Relaxed structures from a DFT study of self-trapped holes (a peroxide at charge +2) in amorphous In-Ga-Zn oxide (In:Ga:Zn = 2:1:3)

They can include metastable forms and reference structures, such as a clean host or a free molecule. Learned potentials proposed many of the starting structures, and made any amorphous part.

A periodic cell (Ga12In24O90Zn36), relaxed in r2SCAN:
162
Lattice="12.5601 0 0 0 12.5601 0 0 0 12.5601" pbc="T T T"
O 3.163 0.54 0.108
O 0.014 1.319 0.077
O 5.49 2.243 0.331
In 8.906 2.871 0.317
Zn 10.846 5.473 0.336
In 9.28 9.783 0.371
O 0.938 11.135 0.395
Zn 2.978 8.211 0.478
O 8.922 5.104 0.567
Ga 6.155 0.593 0.75
Zn 12.508 8.015 0.94
O 7.156 9.938 0.962
O 7.874 0.947 1.062
In 3.443 2.532 1.074
O 10.278 11.697 1.065
O 10.349 1.737 1.321
In 2.958 11.306 1.312
O 6.733 6.583 1.405
O 1.327 3.234 1.546
O 3.669 4.917 1.532
O 11.997 6.168 1.644
In 1.565 5.434 1.823
Zn 12.183 11.248 1.813
O 1.822 7.552 1.868
O 5.356 12.007 1.984
Ga 9.201 0.338 2.154
In 12.255 2.116 2.188
Zn 7.534 8.136 2.213
Ga 7.867 5.265 2.253
O 9.305 8.929 2.322
O 8.107 3.392 2.361
Zn 5.039 5.934 2.422
O 12.294 9.358 2.401
Ga 6.62 10.753 2.526
O 3.424 9.713 2.731
O 2.617 0.017 2.928
O 4.48 2.364 2.923
O 12.309 0.233 3.03
Zn 6.285 3.15 3.206
O 9.059 6.223 3.246
O 8.052 11.663 3.24
Zn 10.996 5.712 3.261
Ga 10.801 8.859 3.401
Zn 4.353 0.431 3.481
O 11.435 3.711 3.487
In 1.59 9.063 3.484
O 6.391 5.061 3.635
O 6.521 9.266 3.619
O 9.498 1.101 3.877
Zn 9.495 3.12 3.867
Zn 3.067 3.38 3.905
O 1.747 4.89 3.905
O 4.359 6.9 4.006
Zn 4.622 8.833 3.992
O 11.247 7.337 4.309
Zn 10.893 12.335 4.298
O 10.591 10.405 4.435
In 1.329 0.031 4.631
Zn 8.691 10.182 4.586
O 1.682 2.144 4.663
O 0.949 10.587 4.689
Zn 2.641 6.343 4.759
O 7.003 2.407 4.885
O 5.409 0.193 5.042
In 7.607 0.386 4.968
In 0.361 3.706 5.165
In 8.527 6.421 5.234
O 1.709 7.944 5.271
O 4.187 3.8 5.411
O 9.183 4.324 5.398
In 5.29 5.555 5.609
Zn 5.271 2.183 5.673
O 8.739 8.539 5.662
Zn 12.457 7.343 5.805
O 11.855 12.445 5.95
O 4.65 9.52 5.963
Zn 12.092 10.454 5.995
O 7.613 11.078 6.023
O 6.689 6.95 6.173
Zn 4.433 11.541 6.224
O 2.693 0.009 6.34
O 0.02 5.481 6.353
In 6.75 9.068 6.361
O 11.5 2.796 6.452
Zn 7.933 3.129 6.488
Zn 2.781 1.96 6.579
O 8.617 1.083 6.705
Zn 10.533 1.117 6.674
O 3.43 6.371 6.669
O 11.676 8.783 6.909
In 10.612 4.613 7.078
In 3.071 8.456 7.068
O 1.554 3.299 7.179
O 9.393 6.331 7.235
O 6.371 4.446 7.319
Zn 9.859 8.265 7.273
O 4.591 1.96 7.429
O 1.729 9.938 7.601
Zn 8.243 11.817 7.737
In 1.916 5.301 7.751
O 8.856 3.654 8.166
O 4.606 11.631 8.222
Zn 4.873 3.726 8.298
O 7.138 9.641 8.349
O 0.496 0.318 8.445
In 0.032 2.467 8.396
Zn 0.365 8.842 8.422
O 10.124 11.357 8.366
In 2.314 11.808 8.376
In 7.807 5.549 8.472
Zn 5.525 0.779 8.656
O 10.686 1.492 8.773
O 1.279 7.061 8.751
O 11.731 4.401 8.885
Zn 5.35 10.087 9.024
O 3.303 4.472 9.104
O 3.874 8.709 9.086
O 7.429 0.405 9.154
O 9.404 8.453 9.202
Ga 11.457 12.418 9.153
In 8.788 2.056 9.505
O 6.747 6.893 9.721
Ga 10.111 10.107 9.682
O 3.003 0.707 9.851
Zn 2.943 2.733 9.923
O 11.836 9.469 9.863
O 5.212 2.32 9.988
Ga 7.636 8.633 9.98
O 9.059 5.572 10.219
Zn 4.917 7.439 10.239
O 0.957 2.346 10.259
Ga 10.745 4.878 10.319
O 1.663 10.942 10.357
Zn 2.931 9.524 10.636
O 5.991 9.207 10.693
In 1.225 6.749 10.783
Zn 10.341 7.768 10.928
O 8.836 10.555 10.953
O 11.71 11.933 10.953
Zn 7.898 12.249 10.967
Zn 4.436 0.618 11.11
O 7.816 3.113 11.112
O 11.596 6.378 11.107
In 1.401 0.3 11.327
O 9.399 1.004 11.318
Ga 5.999 3.213 11.369
Ga 0.147 10.123 11.443
O 3.496 7.01 11.485
O 5.746 4.99 11.658
O 8.498 7.997 11.706
O 6.03 12.176 11.71
O 3.04 3.33 11.788
O 11.037 3.78 11.835
In 7.563 6.079 11.768
O 1.272 8.578 11.776
In 0.659 3.38 11.988
Zn 3.753 5.156 12.055
O 1.329 5.338 12.236
Ga 10.886 0.499 12.299
Zn 5.71 10.201 12.263
O 11.209 9.086 12.355
O 3.788 9.918 12.435

A periodic cell (Ga12In24O90Zn36), relaxed in r2SCAN:
162
Lattice="12.5601 0 0 0 12.5601 0 0 0 12.5601" pbc="T T T"
O 3.2 0.691 0.064
O 0.036 1.409 0.247
Zn 10.974 5.44 0.238
O 0.989 11.103 0.249
Zn 2.919 8.324 0.341
In 8.762 2.777 0.351
In 9.295 9.713 0.352
O 5.649 2.328 0.543
O 9.052 5.133 0.469
Ga 6.14 0.595 0.708
In 3.55 2.678 1.018
O 7.163 9.871 0.973
O 10.315 11.681 0.997
O 7.881 0.847 1.067
Zn 12.398 7.899 1.139
In 3.081 11.356 1.308
O 10.341 1.791 1.356
O 1.465 3.281 1.454
O 3.799 4.985 1.617
O 12.026 6.05 1.652
O 6.739 6.518 1.691
O 1.759 7.646 1.739
Zn 12.225 11.307 1.718
In 1.674 5.479 1.816
O 5.325 11.999 1.938
Ga 9.252 0.287 2.131
Ga 8.105 5.334 2.073
In 12.397 2.151 2.338
O 8.001 3.506 2.32
Zn 7.501 8.164 2.28
O 9.341 8.844 2.265
O 12.308 9.471 2.373
Ga 6.595 10.757 2.502
Zn 5.127 5.916 2.741
O 3.406 9.755 2.749
O 2.589 0.049 2.869
O 12.267 0.167 2.986
O 4.406 2.456 2.976
O 8.1 11.558 3.186
Zn 6.246 3.282 3.282
Zn 11.017 5.73 3.312
Zn 4.33 0.507 3.414
O 9.094 6.134 3.359
Ga 10.809 8.946 3.373
O 11.326 3.739 3.471
In 1.576 9.113 3.498
O 6.468 9.29 3.621
O 9.507 1.047 3.833
Zn 9.391 3.052 3.86
O 1.745 4.927 3.915
Zn 2.924 3.303 3.953
Zn 4.573 8.864 4.037
O 4.273 6.967 4.106
O 11.479 7.439 4.106
O 1.248 2.201 4.182
O 6.253 5.045 4.239
Zn 10.889 12.324 4.302
O 10.52 10.399 4.487
In 1.311 0.085 4.596
Zn 8.611 10.041 4.58
O 7.033 2.221 4.68
Zn 2.57 6.407 4.794
O 1.005 10.622 4.764
O 5.423 0.027 4.891
In 7.636 0.25 4.896
In 0.216 3.777 5.127
In 8.108 6.12 5.198
O 1.665 8.025 5.329
O 8.963 4.118 5.443
O 8.574 8.338 5.547
Zn 5.298 1.937 5.585
O 4.039 3.419 5.605
Zn 12.373 7.469 5.79
O 11.946 12.471 5.91
In 5.023 5.385 6.044
O 4.607 9.471 6.028
Zn 12.065 10.497 5.981
O 7.588 10.97 6.015
Zn 4.501 11.47 6.139
O 2.832 0.298 6.16
O 12.299 5.582 6.241
O 11.441 2.808 6.445
In 6.695 8.949 6.41
Zn 7.872 2.717 6.534
O 6.544 6.809 6.514
O 8.771 0.875 6.584
Zn 10.639 1.097 6.696
Zn 2.857 2.244 6.685
O 3.207 6.29 6.723
O 11.573 8.864 6.923
O 1.407 3.465 6.976
In 10.391 4.518 7.039
O 9.225 6.25 7.149
Zn 9.77 8.135 7.149
In 2.931 8.468 7.195
O 6.182 1.881 7.284
In 1.413 5.485 7.669
Zn 8.4 11.735 7.651
O 1.828 10.194 7.783
O 5.735 4.657 7.93
O 4.721 11.721 8.123
O 8.642 3.617 8.157
In 2.493 12.172 8.183
O 7.22 9.63 8.338
O 10.285 11.4 8.329
In 0.127 2.538 8.417
In 7.589 5.548 8.378
Zn 0.32 9.103 8.396
O 0.584 0.433 8.467
O 3.338 1.964 8.531
Zn 5.058 2.988 8.453
O 1.288 7.426 8.54
Zn 5.988 0.533 8.63
O 11.742 4.436 8.725
O 10.752 1.583 8.819
Zn 5.42 10.136 8.959
O 3.95 8.8 9.076
O 7.796 0.24 9.217
O 9.505 8.478 9.162
Ga 11.532 12.502 9.192
O 2.062 4.949 9.537
In 8.812 2.102 9.588
Ga 10.15 10.145 9.626
O 6.806 6.951 9.747
Zn 2.823 3.231 9.921
O 11.94 9.819 9.894
O 9.177 5.628 10.049
Ga 7.702 8.656 9.97
O 5.445 1.865 10.139
Ga 10.859 4.931 10.207
Zn 4.991 7.561 10.248
O 2.795 11.853 10.287
O 1.113 2.275 10.411
Zn 2.982 9.852 10.477
In 1.511 6.681 10.613
O 6.07 9.295 10.659
Zn 10.317 7.621 10.817
Zn 4.329 0.458 10.96
O 11.745 6.401 11.008
O 8.946 10.538 10.975
O 11.854 12.175 10.991
O 7.745 3.18 11.136
Zn 7.978 12.23 11.079
O 1.515 8.752 11.323
O 9.412 1.081 11.393
Ga 5.827 3.187 11.428
In 1.334 0.351 11.483
O 3.605 7.074 11.495
O 3.757 3.478 11.607
In 7.712 5.958 11.566
Ga 0.086 9.924 11.602
O 11.099 3.796 11.681
O 5.904 5.026 11.707
O 8.556 7.955 11.681
O 6.062 12.14 11.711
In 0.602 3.463 12.018
Zn 4.024 5.36 12.229
O 1.463 5.352 12.264
Zn 5.741 10.206 12.26
Ga 10.916 0.629 12.365
O 11.276 8.913 12.391
O 3.81 10.009 12.41

A periodic cell (Ga12In24O90Zn36, charge +2), relaxed in r2SCAN:
162
Lattice="12.5601 0 0 0 12.5601 0 0 0 12.5601" pbc="T T T"
O 3.117 0.644 0.08
O 12.507 1.399 0.176
In 8.681 2.779 0.249
Zn 10.728 5.408 0.337
O 0.947 11.116 0.31
In 9.265 9.75 0.419
O 8.845 5.041 0.539
Zn 2.955 8.351 0.479
O 5.588 2.282 0.597
Ga 6.104 0.552 0.726
O 7.882 0.717 0.926
O 7.145 9.88 1.012
In 3.451 2.615 1.054
Zn 12.358 7.885 1.109
O 10.334 11.691 1.054
O 10.248 1.778 1.303
In 3.028 11.344 1.326
O 1.339 3.229 1.514
O 6.712 6.587 1.481
O 3.675 4.901 1.561
O 11.946 6.027 1.617
In 1.588 5.441 1.775
O 1.696 7.585 1.753
Zn 12.206 11.293 1.818
O 5.315 11.975 1.979
Ga 9.205 0.297 2.126
In 12.164 2.152 2.2
Ga 7.798 5.215 2.245
O 8.004 3.346 2.283
Zn 7.524 8.121 2.325
O 9.318 8.899 2.356
O 12.283 9.413 2.413
Zn 5.028 5.945 2.464
O 3.402 9.636 2.642
Ga 6.601 10.742 2.55
O 2.602 0.037 2.906
O 12.326 0.264 3.023
O 4.354 2.399 3.006
Zn 6.205 3.083 3.109
Zn 10.898 5.714 3.237
O 8.082 11.604 3.221
O 8.984 6.152 3.27
Ga 10.807 8.899 3.449
Zn 4.34 0.449 3.454
O 11.314 3.709 3.453
In 1.572 9.088 3.474
O 6.261 4.963 3.693
O 6.468 9.281 3.675
O 9.546 1.054 3.826
Zn 9.281 3.055 3.876
O 1.751 4.901 3.886
Zn 3.054 3.423 3.986
O 4.252 6.889 3.988
Zn 4.568 8.814 4.013
O 11.308 7.333 4.229
Zn 10.939 12.353 4.338
O 10.644 10.435 4.487
In 1.335 0.103 4.61
Zn 8.745 10.173 4.609
O 1.571 2.25 4.705
O 7.109 2.317 4.685
O 1.071 10.642 4.705
Zn 2.536 6.404 4.765
O 5.459 0.094 4.946
In 7.692 0.335 4.934
In 0.209 3.813 5.012
In 8.453 6.351 5.265
O 1.633 8 5.287
O 9.123 4.238 5.451
Zn 5.365 1.978 5.57
In 5.179 5.579 5.631
O 8.766 8.5 5.619
O 4.151 3.493 5.741
Zn 12.378 7.399 5.826
O 6.597 7.032 5.895
O 12.02 12.479 5.944
O 4.562 9.507 5.971
Zn 12.219 10.473 6.016
O 7.653 11.069 6.032
Zn 4.494 11.485 6.136
In 6.727 9.071 6.249
O 2.854 0.252 6.272
O 12.522 5.497 6.307
Zn 2.677 2.181 6.431
O 11.668 2.848 6.521
Zn 7.917 2.882 6.538
O 8.845 0.999 6.613
O 3.33 6.316 6.631
Zn 10.729 1.161 6.682
O 11.621 8.841 6.91
In 10.537 4.554 7.094
In 2.918 8.444 7.157
O 6.244 1.98 7.304
O 9.34 6.317 7.26
Zn 9.807 8.276 7.268
O 6.169 4.84 7.414
O 1.835 3.338 7.645
O 1.658 10.096 7.601
In 1.663 5.458 7.716
Zn 8.468 11.823 7.652
Zn 5.081 3.433 7.896
O 4.662 11.724 8.138
O 8.798 3.642 8.188
In 2.404 11.921 8.161
O 7.134 9.525 8.262
O 10.273 11.356 8.355
Zn 5.951 0.557 8.523
In 0.133 2.516 8.523
In 7.783 5.531 8.547
O 1.291 7.391 8.527
Zn 0.254 8.996 8.453
O 0.647 0.397 8.583
O 10.79 1.528 8.794
O 11.784 4.443 8.846
Zn 5.391 10.11 8.911
O 4.021 2.298 9.053
O 3.875 8.823 9.071
O 7.722 0.225 9.212
O 9.457 8.518 9.237
Ga 11.551 12.437 9.17
In 8.811 2.04 9.503
O 2.517 5.264 9.587
Ga 10.114 10.178 9.733
O 6.75 6.918 9.771
Ga 7.631 8.619 9.914
O 11.909 9.781 9.922
O 5.033 1.72 9.999
Zn 2.739 3.456 10.014
O 9.107 5.613 10.242
Zn 4.922 7.563 10.246
Ga 10.825 4.977 10.274
O 2.691 11.75 10.276
O 1.175 2.328 10.454
O 6.041 9.308 10.633
Zn 2.976 9.761 10.575
In 1.468 6.738 10.654
Zn 10.281 7.658 10.915
Zn 4.231 0.16 11.035
O 7.489 2.873 11.038
O 11.719 6.439 11.045
O 11.826 12.107 10.991
O 8.975 10.655 11.081
Zn 7.94 12.295 11.12
O 9.428 1.137 11.333
O 1.465 8.753 11.408
In 1.283 0.338 11.466
Ga 5.691 3.175 11.478
O 3.614 7.149 11.608
Ga 0.044 9.952 11.639
O 3.758 3.42 11.671
O 10.993 3.814 11.745
O 5.84 5.008 11.685
O 8.504 8.03 11.71
O 5.994 12.15 11.694
In 7.549 6.133 11.794
In 0.476 3.445 12.053
O 1.454 5.275 12.211
Zn 3.922 5.351 12.169
Ga 10.853 0.562 12.332
Zn 5.76 10.162 12.273
O 11.226 8.94 12.426
O 3.816 10.041 12.417

A periodic cell (Ga12In24O90Zn36, charge +2), relaxed in HSE06:
162
Lattice="12.5601 0 0 0 12.5601 0 0 0 12.5601" pbc="T T T"
O 3.103 0.647 0.093
O 12.501 1.398 0.177
In 8.685 2.784 0.262
Zn 10.759 5.425 0.304
O 0.944 11.109 0.3
In 9.267 9.743 0.413
O 8.867 5.048 0.534
Zn 2.946 8.343 0.471
O 5.572 2.267 0.586
Ga 6.111 0.551 0.716
O 7.878 0.743 0.938
In 3.452 2.626 1.048
O 7.15 9.888 1.002
O 10.331 11.7 1.05
Zn 12.371 7.877 1.128
O 10.25 1.789 1.296
In 3.028 11.338 1.334
O 1.338 3.224 1.501
O 6.719 6.576 1.502
O 3.674 4.909 1.564
O 11.954 6.018 1.624
In 1.591 5.434 1.77
O 1.704 7.575 1.764
Zn 12.205 11.296 1.808
O 5.324 11.976 1.966
Ga 9.204 0.304 2.117
In 12.163 2.154 2.194
Ga 7.826 5.229 2.229
O 7.997 3.37 2.278
Zn 7.507 8.14 2.305
O 9.322 8.886 2.334
O 12.29 9.416 2.417
Zn 5.034 5.937 2.492
Ga 6.606 10.749 2.538
O 3.384 9.642 2.659
O 2.607 12.558 2.927
O 12.336 0.274 3.012
O 4.346 2.402 2.994
Zn 6.205 3.101 3.127
Zn 10.911 5.716 3.238
O 8.078 11.609 3.215
O 8.995 6.125 3.295
Zn 4.348 0.453 3.434
Ga 10.803 8.901 3.433
O 11.335 3.697 3.46
In 1.567 9.098 3.485
O 6.244 4.962 3.734
O 6.463 9.292 3.655
O 9.542 1.051 3.809
Zn 9.281 3.054 3.875
O 1.753 4.895 3.883
Zn 3.048 3.408 4.001
O 4.253 6.892 4.005
Zn 4.569 8.82 4.022
O 11.318 7.347 4.217
Zn 10.941 12.357 4.313
O 10.622 10.436 4.463
In 1.331 0.093 4.613
Zn 8.729 10.163 4.61
O 1.559 2.24 4.711
O 7.109 2.291 4.673
O 1.045 10.643 4.709
Zn 2.534 6.405 4.763
O 5.452 0.083 4.941
In 7.688 0.321 4.921
In 0.214 3.811 5.017
In 8.442 6.342 5.268
O 1.642 8.007 5.283
O 9.118 4.23 5.459
Zn 5.372 1.961 5.567
In 5.179 5.598 5.636
O 8.759 8.49 5.622
O 4.146 3.468 5.761
Zn 12.386 7.4 5.816
O 6.599 7.04 5.88
O 12.002 12.482 5.925
O 4.575 9.503 5.988
Zn 12.166 10.474 5.986
O 7.654 11.067 6.035
Zn 4.494 11.488 6.153
O 2.839 0.243 6.286
O 12.528 5.494 6.302
In 6.733 9.063 6.259
Zn 2.65 2.175 6.438
Zn 7.926 2.857 6.534
O 11.669 2.864 6.524
O 8.856 0.99 6.576
O 3.322 6.319 6.637
Zn 10.741 1.177 6.683
O 11.622 8.841 6.91
In 10.525 4.546 7.091
In 2.925 8.438 7.169
O 6.244 1.985 7.3
O 9.33 6.302 7.254
Zn 9.809 8.262 7.266
O 6.152 4.871 7.418
O 1.812 3.348 7.642
O 1.696 10.085 7.639
Zn 8.494 11.855 7.637
In 1.66 5.462 7.715
Zn 5.071 3.439 7.854
O 8.785 3.63 8.191
O 4.662 11.732 8.155
In 2.393 11.923 8.168
O 7.119 9.492 8.259
Zn 0.261 9 8.447
O 10.282 11.372 8.372
Zn 5.949 0.575 8.532
In 0.129 2.532 8.53
In 7.777 5.52 8.534
O 1.288 7.383 8.54
O 0.641 0.413 8.559
O 10.789 1.545 8.795
O 11.755 4.44 8.838
Zn 5.388 10.099 8.902
O 4.051 2.324 9.08
O 3.876 8.817 9.078
O 7.732 0.249 9.2
O 9.455 8.534 9.237
Ga 11.555 12.462 9.174
In 8.818 2.054 9.523
O 2.486 5.25 9.583
Ga 10.12 10.188 9.737
O 6.759 6.903 9.77
Ga 7.629 8.6 9.908
O 11.903 9.764 9.936
O 5.025 1.747 10.002
Zn 2.739 3.452 10.031
O 9.089 5.581 10.225
Zn 4.929 7.565 10.242
Ga 10.811 4.971 10.27
O 2.679 11.765 10.28
O 1.17 2.324 10.463
O 6.051 9.3 10.63
Zn 2.968 9.767 10.577
In 1.489 6.727 10.658
Zn 10.294 7.686 10.909
Zn 4.22 0.179 11.047
O 11.834 12.122 10.982
O 7.501 2.87 11.063
O 11.685 6.425 11.064
O 8.991 10.659 11.092
Zn 7.944 12.292 11.098
O 9.429 1.134 11.333
O 1.465 8.738 11.408
In 1.278 0.335 11.484
Ga 5.701 3.177 11.489
O 3.616 7.139 11.603
Ga 0.048 9.934 11.642
O 3.769 3.435 11.681
O 11.007 3.81 11.732
O 5.871 5.005 11.695
O 8.507 8.02 11.702
O 5.994 12.155 11.687
In 7.582 6.113 11.771
In 0.475 3.44 12.051
O 1.425 5.276 12.213
Zn 3.963 5.358 12.189
Ga 10.852 0.565 12.328
Zn 5.758 10.168 12.26
O 11.23 8.938 12.438
O 3.81 10.042 12.43

A periodic cell (Ga12In24O90Zn36), relaxed in HSE06:
162
Lattice="12.5601 0 0 0 12.5601 0 0 0 12.5601" pbc="T T T"
O 3.182 0.689 0.07
Zn 10.976 5.447 0.229
O 0.983 11.096 0.242
O 0.029 1.407 0.253
Zn 2.916 8.315 0.339
In 8.76 2.775 0.356
In 9.296 9.71 0.352
O 5.635 2.308 0.536
O 9.047 5.138 0.467
Ga 6.144 0.585 0.699
In 3.547 2.68 1.011
O 7.167 9.878 0.97
O 10.315 11.688 1.001
O 7.883 0.844 1.051
Zn 12.404 7.891 1.157
O 10.336 1.799 1.347
In 3.08 11.352 1.312
O 1.465 3.273 1.448
O 3.791 4.99 1.617
O 12.023 6.041 1.655
O 6.74 6.52 1.709
O 1.761 7.633 1.745
Zn 12.223 11.306 1.718
In 1.674 5.471 1.805
O 5.334 11.995 1.93
Ga 9.25 0.297 2.122
Ga 8.103 5.335 2.068
In 12.402 2.152 2.344
O 8 3.51 2.31
Zn 7.494 8.175 2.276
O 9.345 8.838 2.251
O 12.312 9.468 2.382
Ga 6.605 10.761 2.497
O 3.387 9.749 2.746
Zn 5.124 5.923 2.75
O 2.598 0.018 2.883
O 12.278 0.177 2.979
O 4.396 2.457 2.962
O 8.093 11.57 3.19
Zn 6.25 3.277 3.287
Zn 11.012 5.731 3.308
Zn 4.339 0.509 3.399
O 9.083 6.111 3.371
Ga 10.804 8.947 3.367
O 11.341 3.729 3.477
In 1.573 9.123 3.502
O 6.462 9.301 3.612
O 9.509 1.043 3.819
Zn 9.397 3.052 3.861
O 1.744 4.93 3.905
Zn 2.924 3.304 3.957
Zn 4.571 8.871 4.037
O 4.272 6.976 4.105
O 11.459 7.444 4.108
O 1.248 2.199 4.192
O 6.235 5.034 4.244
Zn 10.898 12.326 4.289
O 10.513 10.399 4.472
In 1.314 0.085 4.596
Zn 8.611 10.053 4.602
O 7.035 2.21 4.675
Zn 2.573 6.413 4.785
O 0.998 10.63 4.752
O 5.418 0.032 4.894
In 7.632 0.25 4.892
In 0.222 3.778 5.131
In 8.104 6.11 5.201
O 1.669 8.033 5.32
O 8.962 4.12 5.449
Zn 5.306 1.938 5.591
O 4.037 3.412 5.612
O 8.565 8.341 5.552
Zn 12.376 7.467 5.778
O 11.944 12.472 5.898
In 5.025 5.385 6.044
O 4.613 9.471 6.038
Zn 12.058 10.496 5.965
O 7.59 10.982 6.029
O 2.816 0.294 6.179
O 12.315 5.58 6.245
Zn 4.51 11.48 6.157
O 11.444 2.83 6.444
In 6.692 8.937 6.401
Zn 7.882 2.71 6.535
O 6.542 6.806 6.479
O 8.793 0.879 6.551
Zn 10.663 1.115 6.694
Zn 2.843 2.246 6.7
O 3.212 6.296 6.718
O 11.573 8.861 6.919
O 1.395 3.473 6.986
In 10.389 4.517 7.041
O 9.218 6.241 7.149
Zn 9.765 8.133 7.151
In 2.927 8.468 7.199
O 6.193 1.875 7.284
Zn 8.437 11.779 7.636
In 1.426 5.49 7.662
O 1.825 10.184 7.787
O 5.759 4.659 7.908
O 4.712 11.727 8.142
O 8.648 3.608 8.164
In 2.473 12.157 8.183
O 7.191 9.575 8.325
In 0.126 2.556 8.427
Zn 5.072 2.993 8.439
In 7.6 5.532 8.379
Zn 0.312 9.089 8.402
O 10.298 11.411 8.352
O 0.585 0.456 8.458
O 3.35 2.005 8.537
O 1.296 7.419 8.543
Zn 5.984 0.544 8.642
O 11.721 4.432 8.726
O 10.758 1.595 8.816
Zn 5.416 10.12 8.944
O 3.938 8.803 9.078
O 7.804 0.254 9.209
O 9.499 8.499 9.166
Ga 11.541 12.524 9.196
O 2.048 4.955 9.53
In 8.825 2.103 9.594
Ga 10.149 10.159 9.643
O 6.803 6.926 9.743
Zn 2.814 3.242 9.939
O 11.932 9.801 9.912
O 9.165 5.608 10.044
Ga 7.69 8.624 9.951
O 5.44 1.872 10.144
Ga 10.854 4.938 10.207
Zn 4.985 7.565 10.24
O 2.773 11.861 10.284
O 1.108 2.278 10.424
Zn 2.973 9.856 10.487
In 1.517 6.667 10.617
O 6.075 9.282 10.655
Zn 10.323 7.647 10.817
Zn 4.315 0.466 10.968
O 11.728 6.406 11.001
O 8.969 10.554 11
O 11.864 12.189 10.985
O 7.752 3.148 11.148
Zn 7.986 12.237 11.07
O 1.513 8.735 11.325
O 9.426 1.082 11.385
Ga 5.837 3.176 11.436
In 1.326 0.351 11.495
O 3.605 7.059 11.496
O 3.766 3.487 11.618
In 7.728 5.957 11.558
Ga 0.088 9.904 11.611
O 11.106 3.807 11.676
O 5.938 5.012 11.717
O 8.552 7.952 11.668
O 6.059 12.14 11.703
In 0.589 3.454 12.025
Zn 4.069 5.362 12.244
Zn 5.746 10.207 12.246
O 1.423 5.345 12.263
Ga 10.915 0.629 12.366
O 11.276 8.911 12.406
O 3.808 10.01 12.421

A periodic cell (Ga12In24O90Zn36, charge +1, net moment 1 μB), relaxed in HSE06:
162
Lattice="12.5601 0 0 0 12.5601 0 0 0 12.5601" pbc="T T T"
O 3.159 0.675 0.066
O 0.016 1.412 0.241
Zn 10.934 5.441 0.228
In 8.742 2.763 0.311
O 0.979 11.1 0.257
O 9.008 5.108 0.437
Zn 2.926 8.321 0.386
In 9.287 9.723 0.366
O 5.608 2.275 0.511
Ga 6.143 0.568 0.701
O 7.888 0.817 1.018
In 3.532 2.657 1.027
O 7.162 9.881 0.973
O 10.319 11.69 1.01
Zn 12.389 7.878 1.149
O 10.322 1.802 1.339
In 3.069 11.345 1.327
O 1.456 3.253 1.466
O 3.784 4.995 1.641
O 12.005 6.024 1.641
O 6.737 6.519 1.672
Zn 12.216 11.293 1.736
In 1.659 5.457 1.799
O 1.745 7.611 1.752
O 5.335 11.987 1.937
Ga 9.246 0.3 2.121
Ga 8.082 5.314 2.056
In 12.378 2.149 2.338
O 8.001 3.485 2.286
Zn 7.496 8.163 2.284
O 9.334 8.852 2.27
O 12.303 9.448 2.382
Ga 6.604 10.749 2.507
Zn 5.131 5.926 2.745
O 3.387 9.706 2.721
O 2.622 0.019 2.897
O 12.296 0.186 2.983
O 4.419 2.456 2.961
O 8.088 11.577 3.192
Zn 6.265 3.271 3.27
Zn 11.008 5.707 3.296
O 9.081 6.103 3.334
Zn 4.364 0.511 3.403
Ga 10.801 8.924 3.38
O 11.361 3.707 3.488
In 1.565 9.103 3.489
O 6.451 9.289 3.617
O 9.526 1.035 3.82
Zn 9.391 3.046 3.847
Zn 2.96 3.331 3.941
O 1.742 4.914 3.903
Zn 4.561 8.857 4.049
O 11.445 7.411 4.115
O 6.268 5.033 4.199
O 4.289 6.944 4.15
O 1.317 2.193 4.264
Zn 10.916 12.316 4.297
O 10.548 10.396 4.471
In 1.321 0.078 4.589
Zn 8.645 10.077 4.59
O 7.078 2.23 4.676
O 1.024 10.629 4.73
Zn 2.554 6.4 4.78
O 5.424 0.075 4.922
In 7.652 0.263 4.895
In 0.247 3.759 5.135
In 8.148 6.139 5.187
O 1.66 8.017 5.303
O 9.01 4.139 5.435
O 8.604 8.368 5.535
Zn 5.348 1.988 5.58
O 4.052 3.428 5.619
Zn 12.377 7.44 5.774
O 11.97 12.459 5.908
In 5.05 5.473 5.966
O 4.601 9.49 6.038
Zn 12.111 10.474 5.972
O 7.598 10.999 6.014
O 2.8 0.281 6.239
Zn 4.527 11.489 6.157
O 12.373 5.544 6.255
O 6.565 6.875 6.392
In 6.709 8.976 6.364
Zn 7.923 2.733 6.523
O 11.496 2.821 6.471
O 8.806 0.89 6.567
Zn 2.832 2.198 6.588
Zn 10.682 1.105 6.69
O 3.214 6.295 6.716
O 11.574 8.838 6.903
In 10.421 4.517 7.035
O 1.466 3.415 7.095
O 9.252 6.252 7.141
Zn 9.764 8.159 7.144
In 2.914 8.441 7.188
O 6.204 1.921 7.295
Zn 8.424 11.773 7.644
In 1.455 5.482 7.681
O 1.717 10.109 7.68
O 5.846 4.775 7.826
O 4.663 11.753 8.146
O 8.683 3.615 8.157
In 2.389 11.983 8.153
O 7.182 9.615 8.309
Zn 5.185 3.156 8.381
In 7.67 5.572 8.397
Zn 0.254 9.017 8.421
O 10.283 11.406 8.357
O 0.606 0.436 8.505
O 3.41 2.328 8.528
In 0.113 2.543 8.468
Zn 5.96 0.562 8.619
O 1.291 7.407 8.557
O 11.732 4.436 8.741
O 10.771 1.571 8.814
Zn 5.399 10.135 8.923
O 3.904 8.834 9.073
O 7.766 0.26 9.207
O 9.483 8.503 9.168
Ga 11.541 12.495 9.201
In 8.83 2.085 9.56
O 2.092 5.032 9.552
O 6.795 6.956 9.736
Ga 10.134 10.159 9.654
Ga 7.674 8.656 9.939
O 11.922 9.806 9.915
O 5.236 1.886 10.051
Zn 2.794 3.369 10.063
O 9.136 5.598 10.066
Ga 10.837 4.948 10.205
Zn 4.967 7.585 10.23
O 2.742 11.833 10.261
O 1.142 2.298 10.432
Zn 2.981 9.83 10.545
O 6.054 9.305 10.638
In 1.499 6.689 10.652
Zn 10.313 7.668 10.838
Zn 4.291 0.379 10.989
O 11.703 6.41 11.013
O 8.956 10.566 11.007
O 11.861 12.172 10.995
O 7.66 3.023 11.103
Zn 7.983 12.253 11.072
O 9.439 1.089 11.365
Ga 5.781 3.16 11.422
O 1.496 8.737 11.359
In 1.314 0.345 11.491
O 3.613 7.081 11.525
In 7.693 6.016 11.577
Ga 0.073 9.918 11.621
O 3.784 3.52 11.675
O 11.069 3.798 11.666
O 5.942 5.001 11.684
O 8.537 7.977 11.672
O 6.039 12.152 11.684
In 0.539 3.44 12.047
Zn 5.751 10.203 12.249
O 1.403 5.318 12.262
Zn 4.113 5.402 12.293
Ga 10.906 0.62 12.368
O 11.259 8.917 12.407
O 3.81 10.018 12.43
